Relaxed crystal structures

BaSc2ZrO6 (C2/m), relaxed in r2SCAN:
{"group": "C2/m", "cell": {"a": 5.5, "b": 9.537, "c": 6.534, "beta": 104.6}, "sites": [["Ba", "2c", 0, 0, 0.5], ["Zr", "2b", 0, 0.5, 0], ["Sc", "4g", 0, 0.1688, 0], ["O", "4i", 0.2129, 0, 0.1677], ["O", "8j", 0.2207, 0.3382, 0.168]]}

BaZr3O4N2 (C2/m), relaxed in r2SCAN:
{"group": "C2/m", "cell": {"a": 5.615, "b": 9.792, "c": 6.761, "beta": 107.09}, "sites": [["Ba", "2c", 0, 0, 0.5], ["Zr", "2b", 0, 0.5, 0], ["Zr", "4g", 0, 0.1576, 0], ["N", "4i", 0.2181, 0, 0.1682], ["O", "8j", 0.2289, 0.3392, 0.1642]]}

BaZr3O4N2 (Cm), relaxed in r2SCAN:
{"group": "Cm", "cell": {"a": 5.631, "b": 9.749, "c": 6.648, "beta": 105.48}, "sites": [["Ba", "2a", 0, 0, 0.5], ["Zr", "2a", 0.5133, 0, 0.0017], ["Zr", "4b", -0.0009, 0.1738, 0.0058], ["O", "2a", 0.2083, 0, 0.1569], ["O", "2a", 0.7864, 0, 0.8245], ["N", "4b", 0.2221, 0.3371, 0.1614], ["O", "4b", 0.776, 0.3367, 0.8276]]}
